Relaxed structures: Fm-3m Ca(111) on P-3m1 Sb2Te(0001)

9 cells of Ca(111) on 7 of Sb2Te(0001), with [1-10] along [5-4-10]; the film is strained by −3.1% and −3.1% in the plane and +0.5% along its normal. The learned potential PET-MAD placed the film on the substrate, for up to three pairs of terminations. DFT then relaxed up to 6 Å on each side of the interface, with the rest of the substrate held and the rest of the film rigid, and the same atoms of each slab alone.

The interface (Ca36Sb42Te21), relaxed in r2SCAN+rVV10:
99
Lattice="-2.1579 11.2126 0 -8.6315 -7.4751 0 0 0 40.32" pbc="T T F"
Sb -8.627 -7.472 6.572
Sb -6.469 -3.735 6.572
Sb -8.627 0.003 6.572
Sb -4.311 0.003 6.572
Sb -6.469 3.74 6.572
Sb -2.154 3.74 6.572
Sb -4.311 7.478 6.572
Sb -8.626 -4.976 8.088
Sb -6.468 -1.238 8.088
Sb -2.152 -1.238 8.088
Sb -8.626 2.5 8.088
Sb -4.31 2.5 8.088
Sb -6.468 6.237 8.088
Sb -2.152 6.237 8.088
Sb -8.635 -2.494 10.389
Sb -4.319 -2.494 10.389
Sb -6.477 1.243 10.389
Sb -2.162 1.243 10.389
Sb -8.635 4.981 10.389
Sb -4.319 4.981 10.389
Sb -2.162 8.718 10.389
Sb -6.474 -3.737 11.903
Sb -8.632 0 11.903
Sb -4.316 0 11.903
Sb 0 0 11.903
Sb -6.474 3.738 11.903
Sb -2.158 3.737 11.903
Sb -4.316 7.475 11.903
Te -8.632 -4.983 14.454
Te -6.474 -1.246 14.454
Te -2.158 -1.246 14.454
Te -8.632 2.492 14.454
Te -4.316 2.492 14.454
Te -6.474 6.229 14.454
Te -2.158 6.229 14.454
Sb -8.632 -2.492 16.144
Sb -4.316 -2.492 16.144
Sb -6.474 1.246 16.144
Sb -2.158 1.246 16.144
Sb -8.632 4.983 16.144
Sb -4.316 4.983 16.144
Sb -2.158 8.721 16.144
Te -6.467 -3.764 17.924
Te -4.418 0.042 18.036
Te -4.381 7.446 17.967
Te -6.415 3.841 18.109
Te -2.203 3.79 18.203
Te -8.684 0.101 18.266
Te -10.735 3.621 18.347
Sb -8.775 -4.893 19.917
Sb -5.794 5.883 19.987
Ca -2.392 6.452 20.001
Sb -6.709 -1.283 20.096
Ca -4.3 2.461 20.148
Sb -1.911 -1.407 20.203
Sb -7.226 1.478 20.832
Ca -9.936 2.856 21.645
Sb -1.767 1.047 21.739
Sb -9 -2.481 21.784
Te -4.47 -1.903 22.212
Te -8.102 5.256 22.366
Te -5.451 2.098 23.218
Ca -7.228 -0.39 23.383
Ca -8.424 -4.912 23.699
Ca -3.345 0.095 24.258
Ca -4.856 -3.853 24.411
Ca -1.901 5.581 24.508
Ca -7.51 3.579 24.814
Te -9.824 1.229 25.001
Te -7.409 -2.399 25.644
Te -4.83 5.55 25.572
Te -2.066 2.579 25.762
Ca -3.822 8.089 27.288
Ca -8.213 -4.421 27.809
Ca -8.818 -0.501 27.767
Ca -9.59 3.095 27.818
Ca -5.248 -1.819 27.889
Ca -5.881 1.914 27.93
Ca -3.139 4.461 28.034
Ca -6.763 5.617 28.019
Ca -2.401 0.554 28.056
Ca -7.431 -2.263 31.084
Ca -4.553 0.229 31.084
Ca -8.15 1.474 31.084
Ca -1.676 2.72 31.084
Ca -5.273 3.966 31.084
Ca -8.869 5.212 31.084
Ca -2.396 6.458 31.084
Ca -5.992 7.704 31.084
Ca -3.115 10.195 31.084
Ca -5.993 -3.92 34.256
Ca -3.115 -1.428 34.256
Ca -6.712 -0.182 34.256
Ca -0.238 1.064 34.256
Ca -3.835 2.31 34.256
Ca -7.431 3.555 34.256
Ca -0.958 4.801 34.256
Ca -4.554 6.047 34.256
Ca -1.677 8.539 34.256

The strained slab of Fm-3m Ca(111) alone (Ca36), relaxed in r2SCAN+rVV10:
36
Lattice="-2.1579 11.2126 0 -8.6315 -7.4751 0 0 0 23.04" pbc="T T F"
Ca -7.094 0.623 6.75
Ca -0.613 1.873 6.75
Ca -7.806 4.365 6.747
Ca -6.376 -3.111 6.751
Ca -3.494 -0.621 6.75
Ca -4.213 3.112 6.753
Ca -1.343 5.609 6.751
Ca -4.926 6.854 6.75
Ca -2.054 9.348 6.753
Ca -8.521 -3.522 9.909
Ca -5.645 -1.028 9.906
Ca -9.242 0.213 9.908
Ca -2.766 1.462 9.907
Ca -6.366 2.707 9.908
Ca -9.96 3.953 9.906
Ca -3.488 5.198 9.908
Ca -7.084 6.446 9.905
Ca -4.206 8.937 9.907
Ca -7.076 -5.188 13.121
Ca -4.199 -2.696 13.121
Ca -7.795 -1.45 13.121
Ca -1.321 -0.204 13.121
Ca -4.918 1.041 13.121
Ca -8.514 2.287 13.121
Ca -2.041 3.533 13.121
Ca -5.637 4.779 13.121
Ca -2.76 7.271 13.121
Ca -6.357 -3.107 16.293
Ca -3.48 -0.615 16.293
Ca -7.077 0.631 16.293
Ca -0.603 1.877 16.293
Ca -4.199 3.123 16.293
Ca -7.796 4.368 16.293
Ca -1.322 5.614 16.293
Ca -4.919 6.86 16.293
Ca -2.041 9.352 16.293

The interface (Ca36Sb42Te21), relaxed in r2SCAN+rVV10:
99
Lattice="-2.1579 11.2126 0 -8.6315 -7.4751 0 0 0 40.32" pbc="T T F"
Te -8.631 -4.982 6.63
Te -6.473 -1.245 6.63
Te -2.158 -1.245 6.63
Te -8.631 2.493 6.63
Te -4.315 2.493 6.63
Te -6.473 6.23 6.63
Te -2.158 6.23 6.63
Sb -8.627 -2.487 8.309
Sb -4.311 -2.487 8.309
Sb -6.469 1.251 8.309
Sb -2.153 1.251 8.309
Sb -8.627 4.988 8.309
Sb -4.311 4.988 8.309
Sb -2.153 8.726 8.309
Te -6.473 -3.736 10.272
Te -8.631 0.002 10.272
Te -4.315 0.002 10.272
Te 0.001 0.002 10.272
Te -6.473 3.739 10.272
Te -2.157 3.739 10.272
Te -4.315 7.477 10.272
Sb -8.632 -4.983 12.191
Sb -6.474 -1.246 12.191
Sb -2.158 -1.246 12.191
Sb -8.632 2.492 12.191
Sb -4.316 2.492 12.191
Sb -6.474 6.229 12.191
Sb -2.158 6.229 12.191
Te -8.632 -2.492 13.882
Te -4.316 -2.492 13.882
Te -6.474 1.246 13.882
Te -2.158 1.246 13.882
Te -8.632 4.983 13.882
Te -4.316 4.983 13.882
Te -2.158 8.721 13.882
Sb -6.474 -3.737 16.432
Sb -8.632 0 16.432
Sb -4.316 0 16.432
Sb 0 0 16.432
Sb -6.474 3.738 16.432
Sb -2.158 3.737 16.432
Sb -4.316 7.475 16.432
Sb -2.162 -1.237 17.939
Sb -8.648 2.492 17.95
Sb -8.672 -4.994 17.998
Sb -6.485 -1.255 17.98
Sb -4.285 2.478 17.99
Sb -2.153 6.226 17.972
Sb -6.474 6.252 17.954
Sb -4.395 -2.372 20.1
Sb -8.63 -2.693 20.175
Sb -2.289 1.185 20.197
Sb -8.347 4.89 20.203
Sb -6.981 1.069 20.415
Sb -2.334 8.888 20.383
Sb -6.365 -3.813 21.613
Sb -6.124 3.552 21.551
Sb -8.509 -7.241 21.687
Sb -4.692 0.038 21.771
Sb -9.212 -0.314 21.885
Sb -1.792 3.38 21.951
Sb -3.577 5.764 22.001
Sb -4.609 8.638 22.229
Ca -7.025 0.901 23.888
Ca -8.021 4.598 23.887
Ca -4.229 3.23 24.082
Ca -2.107 9.222 24.093
Ca -0.63 1.875 24.447
Ca -1.433 5.539 24.453
Ca -6.398 -2.825 24.551
Ca -3.449 -0.579 24.551
Ca -5.016 6.758 24.637
Ca -6.434 2.813 27.298
Ca -9.271 0.247 27.422
Ca -10.035 3.935 27.428
Ca -2.853 1.559 27.537
Ca -7.22 6.481 27.539
Ca -8.595 -3.503 27.605
Ca -5.717 -0.912 27.586
Ca -3.535 5.222 27.627
Ca -4.253 8.971 27.581
Ca -7.173 -5.159 30.724
Ca -4.296 -2.667 30.724
Ca -7.892 -1.421 30.724
Ca -1.419 -0.175 30.724
Ca -5.015 1.071 30.724
Ca -8.611 2.317 30.724
Ca -2.138 3.562 30.724
Ca -5.734 4.808 30.724
Ca -2.857 7.3 30.724
Ca -6.454 -3.077 33.896
Ca -3.577 -0.586 33.896
Ca -7.174 0.66 33.896
Ca -0.7 1.906 33.896
Ca -4.296 3.152 33.896
Ca -7.893 4.398 33.896
Ca -1.419 5.644 33.896
Ca -5.016 6.889 33.896
Ca -2.139 9.381 33.896
